Relaxed structures from a DFT study of the reaction O-H* + B2H6 → O-B2H5* + H2 (first ligand exchange) on α-cristobalite SiO2(101) with 4.9 single silanols per nm²

They can include metastable forms and reference structures, such as a clean host or a free molecule. Learned potentials proposed many of the starting structures, and made any amorphous part.

A slab (B2H22O64Si32), relaxed in r2SCAN+rVV10 with the first 40 atoms held:
120
Lattice="12.8567 0 0 -2.0524 12.6918 0 0 0 25" pbc="T T F"
H 7.08 2.814 6
H 3.353 5.987 6
H -0.375 9.16 6
H 8.755 12.333 6
H 1.73 0.184 6.474
H 10.859 3.357 6.474
H 7.132 6.53 6.474
H 3.405 9.703 6.474
O 5.86 1.102 7.332
O 2.133 4.275 7.332
O 11.262 7.448 7.332
O 7.535 10.621 7.332
Si 6.589 2.542 7.355
Si 2.862 5.715 7.355
Si -0.866 8.888 7.355
Si 8.264 12.061 7.355
Si 2.254 0.295 7.843
O 9.267 0.518 7.774
Si 11.383 3.467 7.843
O 5.539 3.691 7.774
Si 7.656 6.64 7.843
O 1.812 6.864 7.774
Si 3.929 9.813 7.843
O 10.941 10.037 7.774
O 0 2.816 7.898
O 9.129 5.989 7.898
O 5.402 9.162 7.898
O 1.675 12.335 7.898
Si 5.232 0.017 8.345
O 2.383 1.84 8.29
Si 1.505 3.19 8.345
O 11.512 5.013 8.29
Si 10.634 6.363 8.345
O 7.785 8.186 8.29
Si 6.907 9.536 8.345
O 4.058 11.358 8.29
O 7.806 2.577 8.414
O 4.078 5.75 8.414
O 0.351 8.923 8.414
O 9.481 12.096 8.414
Si 5.373 4.892 8.847
Si 9.104 1.72 8.855
O 10.407 2.674 8.865
O 6.682 5.84 8.866
Si 1.653 8.066 8.852
O 2.954 9.023 8.862
Si 10.78 11.238 8.855
O -0.774 12.193 8.863
O 5.259 0.655 9.827
O 1.521 3.834 9.821
O 10.662 6.969 9.841
O 6.948 10.175 9.823
O 5.12 4.321 10.335
O 8.907 1.162 10.361
O 1.478 7.494 10.351
O 10.59 10.671 10.357
O 0.08 2.166 11.242
O 5.529 8.466 11.218
O 1.747 11.68 11.231
Si 4.593 0.398 11.269
Si 0.862 3.587 11.269
O 9.221 5.333 11.316
Si 10.029 6.737 11.305
Si 6.285 9.897 11.26
O 3.584 1.603 11.623
O -0.154 4.789 11.62
O 9.017 7.956 11.624
O 5.242 11.085 11.591
Si 9.38 1.341 11.9
Si 5.645 4.494 11.852
Si 1.964 7.708 11.882
Si 11.073 10.878 11.891
O 7.113 3.839 11.974
O 10.861 0.747 12.119
O 3.439 7.097 12.121
O -0.313 10.262 12.125
O 9.464 2.892 12.346
O 5.802 6.049 12.266
O 2.081 9.275 12.258
O -1.671 12.443 12.274
O 5.758 0.388 12.396
Si 12.405 1.129 12.376
O 2.035 3.6 12.38
Si 8.618 4.269 12.371
O 11.187 6.751 12.43
Si 4.99 7.442 12.363
O 7.437 9.931 12.394
Si 1.232 10.641 12.372
Si 5.023 12.207 12.737
O 8.344 0.515 12.835
Si 3.342 2.735 12.758
O 4.624 3.72 12.839
Si -0.328 5.907 12.789
O 0.915 6.938 12.831
Si 8.768 9.083 12.76
O 10.025 10.095 12.845
O -0.273 1.825 13.838
O 8.719 4.997 13.826
O 5.228 8.143 13.819
O 1.439 11.328 13.835
H 0.628 1.849 14.189
O 2.979 2.041 14.184
O -0.453 5.208 14.24
H 6.135 8.101 14.153
O 8.416 8.369 14.181
H 2.33 11.276 14.205
O 4.713 11.479 14.163
H -0.647 4.266 14.266
H 5.029 10.574 14.271
H 3.39 1.195 14.392
H 8.856 7.534 14.373
H 6.741 2.848 14.518
H 8.484 4.462 14.59
H 7.173 1.092 15.462
H 5.16 0.752 15.637
B 7.079 2.394 15.564
H 8.044 2.793 16.142
B 6.115 1.109 16.247
H 6.061 2.423 16.388
H 6.408 0.622 17.289

A slab (B2H22O64Si32), relaxed in r2SCAN+rVV10 with the first 40 atoms held:
120
Lattice="12.8567 0 0 -2.0524 12.6918 0 0 0 25" pbc="T T F"
H 7.08 2.814 6
H 3.353 5.987 6
H -0.375 9.16 6
H 8.755 12.333 6
H 1.73 0.184 6.474
H 10.859 3.357 6.474
H 7.132 6.53 6.474
H 3.405 9.703 6.474
O 5.86 1.102 7.332
O 2.133 4.275 7.332
O 11.262 7.448 7.332
O 7.535 10.621 7.332
Si 6.589 2.542 7.355
Si 2.862 5.715 7.355
Si -0.866 8.888 7.355
Si 8.264 12.061 7.355
Si 2.254 0.295 7.843
O 9.267 0.518 7.774
Si 11.383 3.467 7.843
O 5.539 3.691 7.774
Si 7.656 6.64 7.843
O 1.812 6.864 7.774
Si 3.929 9.813 7.843
O 10.941 10.037 7.774
O 0 2.816 7.898
O 9.129 5.989 7.898
O 5.402 9.162 7.898
O 1.675 12.335 7.898
Si 5.232 0.017 8.345
O 2.383 1.84 8.29
Si 1.505 3.19 8.345
O 11.512 5.013 8.29
Si 10.634 6.363 8.345
O 7.785 8.186 8.29
Si 6.907 9.536 8.345
O 4.058 11.358 8.29
O 7.806 2.577 8.414
O 4.078 5.75 8.414
O 0.351 8.923 8.414
O 9.481 12.096 8.414
Si 10.782 11.24 8.85
Si 9.105 1.718 8.852
O 10.406 2.675 8.863
Si 5.378 4.891 8.854
O 6.679 5.848 8.863
Si 1.651 8.065 8.853
O 2.952 9.021 8.863
O -0.774 12.195 8.863
O 5.245 0.657 9.825
O 1.528 3.838 9.819
O 10.632 6.998 9.831
O 6.922 10.18 9.822
O 8.917 1.129 10.344
O 5.188 4.314 10.351
O 1.46 7.493 10.352
O 10.604 10.67 10.352
O 0.036 2.201 11.224
O 5.454 8.529 11.243
Si 4.568 0.426 11.265
Si 0.837 3.609 11.253
O 9.17 5.381 11.294
Si 9.971 6.787 11.286
Si 6.237 9.946 11.258
O 1.728 11.701 11.253
O 3.553 1.639 11.591
O -0.174 4.825 11.572
O 8.981 8.019 11.623
O 5.222 11.16 11.582
Si 9.381 1.359 11.88
Si 5.653 4.53 11.889
Si 1.928 7.703 11.89
Si 11.069 10.913 11.883
O 10.853 0.753 12.144
O 7.118 3.914 12.149
O 3.401 7.101 12.142
O 9.5 2.929 12.221
O 5.774 6.099 12.249
O -0.331 10.291 12.179
O -1.665 12.481 12.24
O 2.038 9.271 12.261
O 5.728 0.45 12.394
Si 12.395 1.157 12.368
O 1.99 3.618 12.388
Si 8.663 4.299 12.401
O 11.145 6.808 12.403
Si 4.948 7.478 12.378
O 7.392 9.976 12.39
Si 1.225 10.657 12.395
Si 3.316 2.76 12.74
Si -0.398 5.925 12.744
Si 4.999 12.277 12.738
O 8.324 0.579 12.827
O 4.585 3.757 12.83
O 0.879 6.914 12.834
Si 8.731 9.151 12.757
O 10 10.154 12.835
O -0.228 1.846 13.827
O 5.181 8.154 13.842
O 8.876 4.906 13.89
O 1.47 11.331 13.857
O -0.736 5.171 14.146
H 0.675 1.794 14.171
O 2.96 2.036 14.155
H 9.787 4.947 14.21
H 6.073 8.07 14.206
O 8.387 8.497 14.203
H 2.378 11.29 14.187
O 4.649 11.549 14.152
H 3.368 1.184 14.341
H -0.398 4.276 14.262
H 5.067 10.701 14.336
H 9.054 7.966 14.648
H 11.302 9.568 14.852
H -0.026 8.267 15.143
H 10.882 7.674 15.504
B -1.13 8.518 15.503
B -1.556 10.122 16.046
H -0.729 10.976 16.053
H 10.182 10.32 16.392
H -1.075 9.074 16.688

A slab (B2H22O64Si32), relaxed in r2SCAN+rVV10 with the first 40 atoms held:
120
Lattice="12.8567 0 0 -2.0524 12.6918 0 0 0 25" pbc="T T F"
H 7.08 2.814 6
H 3.353 5.987 6
H -0.375 9.16 6
H 8.755 12.333 6
H 1.73 0.184 6.474
H 10.859 3.357 6.474
H 7.132 6.53 6.474
H 3.405 9.703 6.474
O 5.86 1.102 7.332
O 2.133 4.275 7.332
O 11.262 7.448 7.332
O 7.535 10.621 7.332
Si 6.589 2.542 7.355
Si 2.862 5.715 7.355
Si -0.866 8.888 7.355
Si 8.264 12.061 7.355
Si 2.254 0.295 7.843
O 9.267 0.518 7.774
Si 11.383 3.467 7.843
O 5.539 3.691 7.774
Si 7.656 6.64 7.843
O 1.812 6.864 7.774
Si 3.929 9.813 7.843
O 10.941 10.037 7.774
O 0 2.816 7.898
O 9.129 5.989 7.898
O 5.402 9.162 7.898
O 1.675 12.335 7.898
Si 5.232 0.017 8.345
O 2.383 1.84 8.29
Si 1.505 3.19 8.345
O 11.512 5.013 8.29
Si 10.634 6.363 8.345
O 7.785 8.186 8.29
Si 6.907 9.536 8.345
O 4.058 11.358 8.29
O 7.806 2.577 8.414
O 4.078 5.75 8.414
O 0.351 8.923 8.414
O 9.481 12.096 8.414
Si 10.775 11.237 8.85
Si 9.107 1.72 8.853
O 10.408 2.676 8.863
Si 5.378 4.893 8.856
O 6.681 5.847 8.863
Si 1.65 8.067 8.856
O 2.954 9.02 8.864
O -0.774 12.188 8.865
O 5.261 0.627 9.839
O 1.53 3.825 9.826
O 10.663 7.005 9.822
O 6.934 10.177 9.821
O 10.528 10.664 10.338
O 8.927 1.152 10.353
O 5.187 4.334 10.361
O 1.454 7.52 10.366
O 0.098 2.136 11.238
O 9.2 5.331 11.218
O 5.471 8.509 11.225
Si 4.603 0.389 11.29
Si 0.866 3.563 11.268
Si 9.985 6.748 11.257
Si 6.259 9.926 11.259
O 1.72 11.687 11.271
O 3.604 1.618 11.608
O -0.162 4.762 11.606
O 8.962 7.948 11.593
O 5.242 11.133 11.59
Si 9.396 1.363 11.89
Si 5.656 4.54 11.9
Si 1.914 7.708 11.909
Si 11.032 10.841 11.864
O -0.356 10.196 12.015
O 10.869 0.755 12.142
O 7.131 3.937 12.142
O 3.394 7.114 12.141
O 9.509 2.929 12.271
O 5.762 6.105 12.292
O 2.007 9.264 12.347
O -1.681 12.399 12.266
O 5.753 0.381 12.425
Si 12.422 1.103 12.378
O 2.027 3.588 12.395
Si 8.68 4.308 12.371
O 11.143 6.757 12.388
Si 4.94 7.49 12.376
O 7.417 9.936 12.387
Si 1.156 10.637 12.367
Si -0.397 5.889 12.747
Si 8.729 9.063 12.747
O 8.337 0.586 12.827
Si 3.353 2.733 12.755
O 4.61 3.747 12.847
O 0.873 6.888 12.839
O 10.003 10.056 12.836
Si 5.049 12.237 12.766
O -0.194 1.789 13.838
O 8.909 5.018 13.823
O 5.147 8.214 13.826
O 1.276 11.396 13.803
H 0.713 1.749 14.171
O 3.01 1.998 14.167
H 9.811 4.966 14.17
O -0.749 5.171 14.166
H 6.047 8.197 14.181
O 8.38 8.328 14.157
H 4.872 10.523 14.165
O 4.901 11.487 14.197
H 3.381 1.119 14.303
H -0.386 4.292 14.322
H 8.699 7.426 14.277
H 1.521 10.878 14.576
H 2.887 9.513 15.36
B 2.93 10.127 16.381
H 4.073 10.755 16.458
H 2.063 10.886 16.688
H 5.145 9.136 17.092
H 3.124 9.29 17.366
B 4.298 9.895 17.432
H 4.354 10.491 18.458

A slab (B2H22O64Si32), relaxed in r2SCAN+rVV10 with the first 40 atoms held:
120
Lattice="12.8567 0 0 -2.0524 12.6918 0 0 0 25" pbc="T T F"
H 7.08 2.814 6
H 3.353 5.987 6
H -0.375 9.16 6
H 8.755 12.333 6
H 1.73 0.184 6.474
H 10.859 3.357 6.474
H 7.132 6.53 6.474
H 3.405 9.703 6.474
O 5.86 1.102 7.332
O 2.133 4.275 7.332
O 11.262 7.448 7.332
O 7.535 10.621 7.332
Si 6.589 2.542 7.355
Si 2.862 5.715 7.355
Si -0.866 8.888 7.355
Si 8.264 12.061 7.355
Si 2.254 0.294 7.843
O 9.266 0.518 7.774
Si 11.383 3.467 7.843
O 5.539 3.691 7.774
Si 7.656 6.64 7.843
O 1.812 6.864 7.774
Si 3.929 9.813 7.843
O 10.942 10.037 7.774
O 0 2.816 7.898
O 9.129 5.989 7.898
O 5.402 9.162 7.898
O 1.675 12.335 7.898
Si 5.232 0.017 8.345
O 2.383 1.84 8.29
Si 1.505 3.19 8.345
O 11.512 5.013 8.29
Si 10.634 6.363 8.345
O 7.785 8.186 8.29
Si 6.907 9.536 8.345
O 4.058 11.358 8.29
O 7.806 2.577 8.414
O 4.078 5.75 8.414
O 0.351 8.923 8.414
O 9.48 12.096 8.414
Si 10.781 11.24 8.85
Si 9.106 1.718 8.852
O 10.406 2.675 8.863
Si 5.378 4.892 8.853
O 6.679 5.848 8.864
Si 1.651 8.065 8.853
O 2.952 9.022 8.864
O -0.774 12.195 8.863
O 5.249 0.662 9.823
O 1.528 3.84 9.819
O 10.626 7.003 9.828
O 6.923 10.179 9.823
O 8.923 1.124 10.343
O 5.186 4.313 10.349
O 1.465 7.487 10.35
O 10.603 10.666 10.35
O 0.042 2.207 11.232
Si 4.578 0.437 11.267
Si 0.843 3.614 11.256
O 9.167 5.389 11.297
Si 9.968 6.795 11.286
O 5.453 8.537 11.252
Si 6.244 9.95 11.263
O 1.735 11.715 11.254
O 3.565 1.65 11.597
O -0.162 4.832 11.582
O 8.983 8.028 11.632
O 5.234 11.168 11.588
Si 9.393 1.361 11.876
Si 5.662 4.532 11.883
Si 1.938 7.707 11.885
Si 11.077 10.91 11.879
O 10.863 0.753 12.145
O 7.124 3.908 12.138
O 3.406 7.097 12.144
O 9.512 2.933 12.206
O 5.786 6.102 12.238
O 2.059 9.279 12.236
O -0.32 10.284 12.159
O -1.65 12.48 12.224
O 5.737 0.457 12.396
Si 12.407 1.153 12.368
O 1.999 3.626 12.389
Si 8.667 4.298 12.396
O 11.148 6.81 12.392
Si 4.954 7.476 12.38
O 7.4 9.977 12.394
Si 1.233 10.655 12.377
Si 3.326 2.773 12.743
Si -0.392 5.942 12.743
Si 5.01 12.287 12.741
O 8.335 0.589 12.829
O 4.596 3.768 12.834
O 0.88 6.937 12.836
Si 8.744 9.163 12.768
O 10.015 10.163 12.843
O -0.211 1.823 13.834
O 8.866 4.887 13.892
O 5.186 8.136 13.851
O 1.457 11.307 13.855
H 0.699 1.785 14.163
O 2.964 2.061 14.163
H 9.775 4.965 14.207
O -0.73 5.208 14.157
H 6.073 8.041 14.222
O 8.409 8.517 14.219
H 2.359 11.257 14.202
O 4.659 11.566 14.159
H -0.363 4.33 14.304
H 3.431 1.253 14.397
H 5.104 10.738 14.365
H 9.136 8.154 14.734
H 11.238 7.951 14.893
H -0.525 9.658 15.008
H 1.183 8.566 15.3
B -1.325 8.837 15.635
B 0.366 9.208 15.875
H 10.702 9.465 16.212
H -0.458 8.376 16.494
H 0.653 10.081 16.627

A slab (H16O64Si32), relaxed in r2SCAN+rVV10 with the first 40 atoms held:
112
Lattice="12.8567 0 0 -2.0524 12.6918 0 0 0 25" pbc="T T F"
H 7.08 2.814 6
H 3.353 5.987 6
H -0.375 9.16 6
H 8.755 12.333 6
H 1.73 0.184 6.474
H 10.859 3.357 6.474
H 7.132 6.53 6.474
H 3.405 9.703 6.474
O 5.86 1.102 7.332
O 2.133 4.275 7.332
O 11.262 7.448 7.332
O 7.535 10.621 7.332
Si 6.589 2.542 7.355
Si 2.862 5.715 7.355
Si -0.866 8.888 7.355
Si 8.264 12.061 7.355
Si 2.254 0.294 7.843
O 9.266 0.518 7.774
Si 11.383 3.467 7.843
O 5.539 3.691 7.774
Si 7.656 6.64 7.843
O 1.812 6.864 7.774
Si 3.929 9.813 7.843
O 10.942 10.037 7.774
O 0 2.816 7.898
O 9.129 5.989 7.898
O 5.402 9.162 7.898
O 1.675 12.335 7.898
Si 5.232 0.017 8.345
O 2.383 1.84 8.29
Si 1.505 3.19 8.345
O 11.512 5.013 8.29
Si 10.634 6.363 8.345
O 7.785 8.186 8.29
Si 6.907 9.536 8.345
O 4.058 11.358 8.29
O 7.806 2.577 8.414
O 4.078 5.75 8.414
O 0.351 8.923 8.414
O 9.48 12.096 8.414
Si 10.775 11.237 8.849
Si 9.107 1.72 8.853
O 10.408 2.676 8.863
Si 5.378 4.893 8.855
O 6.68 5.848 8.863
Si 1.65 8.066 8.855
O 2.953 9.02 8.865
O -0.774 12.187 8.866
O 5.256 0.623 9.841
O 1.532 3.827 9.826
O 10.667 7.01 9.82
O 6.926 10.18 9.822
O 10.53 10.661 10.337
O 8.931 1.153 10.354
O 5.192 4.331 10.359
O 1.452 7.509 10.361
O 0.115 2.129 11.239
O 9.205 5.336 11.21
O 5.465 8.521 11.234
Si 4.612 0.398 11.302
Si 0.871 3.561 11.268
Si 9.989 6.751 11.254
Si 6.258 9.936 11.265
O 1.733 11.694 11.306
O 3.614 1.628 11.62
O -0.164 4.754 11.608
O 8.966 7.951 11.589
O 5.249 11.145 11.609
Si 9.409 1.37 11.888
Si 5.67 4.546 11.894
Si 1.919 7.692 11.901
Si 11.036 10.835 11.863
O -0.352 10.185 12.014
O 10.88 0.757 12.135
O 7.142 3.937 12.137
O 3.398 7.098 12.129
O 9.527 2.937 12.26
O 5.779 6.112 12.273
O 2.01 9.249 12.336
O -1.673 12.392 12.267
O 5.768 0.4 12.43
Si 12.434 1.098 12.378
O 2.032 3.597 12.395
Si 8.691 4.311 12.365
O 11.148 6.758 12.384
Si 4.941 7.488 12.374
O 7.424 9.938 12.385
Si 1.16 10.621 12.37
Si -0.397 5.885 12.745
Si 8.731 9.062 12.746
O 8.351 0.605 12.831
Si 3.363 2.752 12.759
O 4.621 3.764 12.846
O 0.878 6.877 12.836
O 10.009 10.052 12.838
Si 5.062 12.255 12.784
O -0.184 1.781 13.839
O 8.921 5.022 13.816
O 5.133 8.19 13.834
O 1.288 11.353 13.822
H 0.724 1.746 14.169
O 3.015 2.04 14.182
H 9.822 4.97 14.163
O -0.756 5.175 14.167
H 6.035 8.201 14.181
O 8.385 8.322 14.154
H 4.817 10.587 14.242
O 4.928 11.543 14.228
H -0.38 4.304 14.338
H 8.689 7.413 14.262
H 3.475 1.219 14.387
H 1.236 10.807 14.608

A slab (B2H20O64Si32), relaxed in r2SCAN+rVV10 with the first 40 atoms held:
118
Lattice="12.8567 0 0 -2.0524 12.6918 0 0 0 25" pbc="T T F"
H 7.08 2.814 6
H 3.353 5.987 6
H -0.375 9.16 6
H 8.755 12.333 6
H 1.73 0.184 6.474
H 10.859 3.357 6.474
H 7.132 6.53 6.474
H 3.405 9.703 6.474
O 5.86 1.102 7.332
O 2.133 4.275 7.332
O 11.262 7.448 7.332
O 7.535 10.621 7.332
Si 6.589 2.542 7.355
Si 2.862 5.715 7.355
Si -0.866 8.888 7.355
Si 8.264 12.061 7.355
Si 2.254 0.295 7.843
O 9.267 0.518 7.774
Si 11.383 3.467 7.843
O 5.539 3.691 7.774
Si 7.656 6.64 7.843
O 1.812 6.864 7.774
Si 3.929 9.813 7.843
O 10.941 10.037 7.774
O 0 2.816 7.898
O 9.129 5.989 7.898
O 5.402 9.162 7.898
O 1.675 12.335 7.898
Si 5.232 0.017 8.345
O 2.383 1.84 8.29
Si 1.505 3.19 8.345
O 11.512 5.013 8.29
Si 10.634 6.363 8.345
O 7.785 8.186 8.29
Si 6.907 9.536 8.345
O 4.058 11.358 8.29
O 7.806 2.577 8.414
O 4.078 5.75 8.414
O 0.351 8.923 8.414
O 9.481 12.096 8.414
Si 10.773 11.238 8.846
Si 9.107 1.719 8.853
O 10.408 2.676 8.862
Si 5.379 4.893 8.853
O 6.681 5.848 8.863
Si 1.65 8.066 8.855
O 2.953 9.02 8.865
O -0.773 12.185 8.867
O 5.253 0.624 9.842
O 1.531 3.823 9.827
O 10.669 7.009 9.82
O 6.932 10.178 9.822
O 10.508 10.665 10.331
O 8.936 1.146 10.352
O 5.195 4.326 10.356
O 1.456 7.506 10.36
O 0.143 2.098 11.238
O 9.235 5.313 11.213
O 5.497 8.497 11.232
Si 4.629 0.375 11.309
Si 0.882 3.54 11.272
Si 10.007 6.735 11.259
Si 6.277 9.919 11.269
O 1.788 11.65 11.3
O -0.166 4.717 11.626
O 8.976 7.924 11.609
O 5.258 11.117 11.624
O 3.611 1.583 11.654
Si 11.041 10.817 11.846
Si 9.425 1.35 11.885
Si 5.688 4.528 11.888
Si 1.934 7.672 11.9
O -0.342 10.169 11.943
O 10.899 0.734 12.121
O 7.162 3.92 12.117
O 3.419 7.086 12.111
O 9.544 2.914 12.269
O 5.795 6.09 12.283
O 2.017 9.226 12.348
Si 1.16 10.591 12.346
O -1.655 12.365 12.286
O 5.792 0.39 12.43
Si 12.45 1.074 12.377
O 2.049 3.577 12.391
Si 8.71 4.29 12.363
O 11.173 6.747 12.381
Si 4.961 7.469 12.371
O 7.447 9.927 12.384
O 8.376 0.575 12.831
Si 3.377 2.737 12.767
O 4.648 3.732 12.838
Si -0.382 5.863 12.753
O 0.909 6.833 12.828
Si 8.749 9.046 12.756
O 10.035 10.029 12.837
Si 5.079 12.236 12.79
O -0.176 1.757 13.84
O 8.926 4.998 13.817
O 5.144 8.176 13.829
O 1.213 11.314 13.8
H 0.732 1.739 14.173
O 3.016 2.077 14.212
H 9.824 4.945 14.173
O -0.75 5.17 14.179
H 6.041 8.174 14.19
O 8.397 8.331 14.173
O 4.928 11.536 14.238
H 8.737 7.441 14.318
H 4.835 10.578 14.263
H -0.365 4.308 14.368
H 3.589 1.383 14.55
H -0.342 8.814 14.585
H -0.673 10.772 14.996
B 0.652 11.12 15.038
B -0.248 9.639 15.436
H 0.991 9.93 15.623
H 0.772 11.97 15.868
H -0.723 9.518 16.518

A slab (B2H20O64Si32), relaxed in r2SCAN+rVV10 with the first 40 atoms held:
118
Lattice="12.8567 0 0 -2.0524 12.6918 0 0 0 25" pbc="T T F"
H 7.08 2.814 6
H 3.353 5.987 6
H -0.375 9.16 6
H 8.755 12.333 6
H 1.73 0.184 6.474
H 10.859 3.357 6.474
H 7.132 6.53 6.474
H 3.405 9.703 6.474
O 5.86 1.102 7.332
O 2.133 4.275 7.332
O 11.262 7.448 7.332
O 7.535 10.621 7.332
Si 6.589 2.542 7.355
Si 2.862 5.715 7.355
Si -0.866 8.888 7.355
Si 8.264 12.061 7.355
Si 2.254 0.295 7.843
O 9.267 0.518 7.774
Si 11.383 3.467 7.843
O 5.539 3.691 7.774
Si 7.656 6.64 7.843
O 1.812 6.864 7.774
Si 3.929 9.813 7.843
O 10.941 10.037 7.774
O 0 2.816 7.898
O 9.129 5.989 7.898
O 5.402 9.162 7.898
O 1.675 12.335 7.898
Si 5.232 0.017 8.345
O 2.383 1.84 8.29
Si 1.505 3.19 8.345
O 11.512 5.013 8.29
Si 10.634 6.363 8.345
O 7.785 8.186 8.29
Si 6.907 9.536 8.345
O 4.058 11.358 8.29
O 7.806 2.577 8.414
O 4.078 5.75 8.414
O 0.351 8.923 8.414
O 9.481 12.096 8.414
Si 10.773 11.238 8.846
Si 9.107 1.719 8.853
O 10.408 2.676 8.863
Si 5.379 4.893 8.853
O 6.681 5.848 8.863
Si 1.65 8.065 8.855
O 2.953 9.02 8.864
O -0.773 12.185 8.867
O 5.253 0.625 9.843
O 1.532 3.824 9.827
O 10.669 7.009 9.82
O 6.932 10.179 9.822
O 10.508 10.667 10.332
O 8.935 1.146 10.352
O 5.196 4.326 10.356
O 1.456 7.503 10.359
O 0.144 2.097 11.237
O 9.234 5.315 11.214
O 5.497 8.499 11.232
Si 4.63 0.377 11.31
Si 0.882 3.54 11.271
Si 10.008 6.736 11.26
Si 6.278 9.92 11.269
O 1.788 11.652 11.301
O -0.167 4.715 11.626
O 8.977 7.925 11.61
O 5.259 11.119 11.624
O 3.614 1.586 11.655
Si 11.042 10.819 11.847
Si 9.425 1.35 11.884
Si 5.689 4.529 11.887
Si 1.935 7.669 11.898
O -0.341 10.171 11.943
O 10.899 0.735 12.119
O 7.163 3.919 12.118
O 3.421 7.084 12.109
O 9.546 2.915 12.267
O 5.798 6.092 12.28
O 2.017 9.223 12.344
Si 1.162 10.59 12.345
O -1.654 12.366 12.289
O 5.792 0.39 12.431
Si 12.45 1.075 12.377
O 2.048 3.578 12.391
Si 8.711 4.29 12.363
O 11.174 6.747 12.381
Si 4.962 7.47 12.37
O 7.448 9.928 12.384
O 8.377 0.577 12.832
Si 3.378 2.74 12.768
O 4.648 3.737 12.839
Si -0.382 5.862 12.752
O 0.912 6.829 12.827
Si 8.75 9.048 12.756
O 10.036 10.029 12.838
Si 5.081 12.237 12.79
O -0.178 1.761 13.838
O 8.928 4.997 13.817
O 5.144 8.174 13.829
O 1.223 11.307 13.802
H 0.729 1.741 14.173
O 3.017 2.082 14.213
H 9.827 4.945 14.172
O -0.749 5.167 14.178
H 6.041 8.172 14.191
O 8.396 8.332 14.173
O 4.932 11.537 14.238
H 8.739 7.443 14.319
H 4.831 10.58 14.262
H -0.369 4.301 14.362
H -0.377 8.831 14.532
H 3.599 1.401 14.561
H -0.647 10.776 15.025
B 0.689 11.089 15.048
B -0.242 9.618 15.414
H 1.007 9.869 15.587
H 0.852 11.907 15.902
H -0.696 9.461 16.499

A slab (B2H20O64Si32), relaxed in r2SCAN+rVV10 with the first 40 atoms held:
118
Lattice="12.8567 0 0 -2.0524 12.6918 0 0 0 25" pbc="T T F"
H 7.08 2.814 6
H 3.353 5.987 6
H -0.375 9.16 6
H 8.755 12.333 6
H 1.73 0.184 6.474
H 10.859 3.357 6.474
H 7.132 6.53 6.474
H 3.405 9.703 6.474
O 5.86 1.102 7.332
O 2.133 4.275 7.332
O 11.262 7.448 7.332
O 7.535 10.621 7.332
Si 6.589 2.542 7.355
Si 2.862 5.715 7.355
Si -0.866 8.888 7.355
Si 8.264 12.061 7.355
Si 2.254 0.295 7.843
O 9.267 0.518 7.774
Si 11.383 3.467 7.843
O 5.539 3.691 7.774
Si 7.656 6.64 7.843
O 1.812 6.864 7.774
Si 3.929 9.813 7.843
O 10.941 10.037 7.774
O 0 2.816 7.898
O 9.129 5.989 7.898
O 5.402 9.162 7.898
O 1.675 12.335 7.898
Si 5.232 0.017 8.345
O 2.383 1.84 8.29
Si 1.505 3.19 8.345
O 11.512 5.013 8.29
Si 10.634 6.363 8.345
O 7.785 8.186 8.29
Si 6.907 9.536 8.345
O 4.058 11.358 8.29
O 7.806 2.577 8.414
O 4.078 5.75 8.414
O 0.351 8.923 8.414
O 9.481 12.096 8.414
Si 10.774 11.238 8.847
Si 9.108 1.719 8.853
O 10.408 2.677 8.863
Si 5.379 4.893 8.853
O 6.681 5.848 8.864
Si 1.65 8.065 8.853
O 2.952 9.021 8.865
O -0.773 12.186 8.867
O 5.244 0.628 9.842
O 1.529 3.827 9.825
O 10.67 7.011 9.819
O 6.93 10.179 9.822
O 10.518 10.665 10.335
O 8.939 1.147 10.354
O 5.195 4.328 10.357
O 1.456 7.495 10.354
O 0.144 2.104 11.242
O 9.237 5.313 11.21
O 5.482 8.506 11.225
Si 4.624 0.387 11.313
Si 0.879 3.548 11.269
Si 10.003 6.739 11.256
Si 6.269 9.923 11.266
O 1.771 11.668 11.304
O -0.166 4.727 11.623
O 8.968 7.925 11.602
O 5.256 11.126 11.617
O 3.613 1.599 11.665
Si 9.426 1.351 11.887
Si 5.691 4.537 11.886
Si 1.935 7.673 11.891
Si 11.041 10.816 11.855
O -0.345 10.162 11.966
O 10.901 0.737 12.126
O 7.164 3.925 12.119
O 3.416 7.08 12.111
O 9.544 2.916 12.27
O 5.8 6.101 12.274
O 2.027 9.232 12.314
Si 1.162 10.591 12.343
O -1.653 12.367 12.287
O 5.794 0.397 12.426
Si 12.452 1.077 12.379
O 2.047 3.591 12.386
Si 8.712 4.293 12.362
O 11.166 6.754 12.38
Si 4.956 7.475 12.366
O 7.437 9.925 12.383
Si -0.385 5.875 12.749
O 8.377 0.577 12.831
Si 3.378 2.758 12.773
O 4.65 3.75 12.843
O 0.901 6.854 12.828
Si 8.739 9.046 12.751
O 10.024 10.028 12.834
Si 5.077 12.24 12.789
O -0.17 1.759 13.842
O 8.93 5.005 13.814
O 5.138 8.18 13.825
O 1.249 11.277 13.813
H 0.745 1.784 14.154
O 2.997 2.124 14.223
H 9.829 4.952 14.169
O -0.752 5.185 14.178
H 6.036 8.182 14.185
O 8.388 8.322 14.165
O 4.932 11.537 14.235
H 8.712 7.423 14.296
H 4.826 10.581 14.261
H -0.354 4.331 14.378
H 3.619 1.546 14.677
B 0.493 11.154 14.949
H -0.433 10.405 15.025
H 0.058 12.38 15.405
H 1.273 10.978 16.062
H 3.901 0.213 16.207
B 0.912 12.177 16.337
H 0.287 12.111 17.344
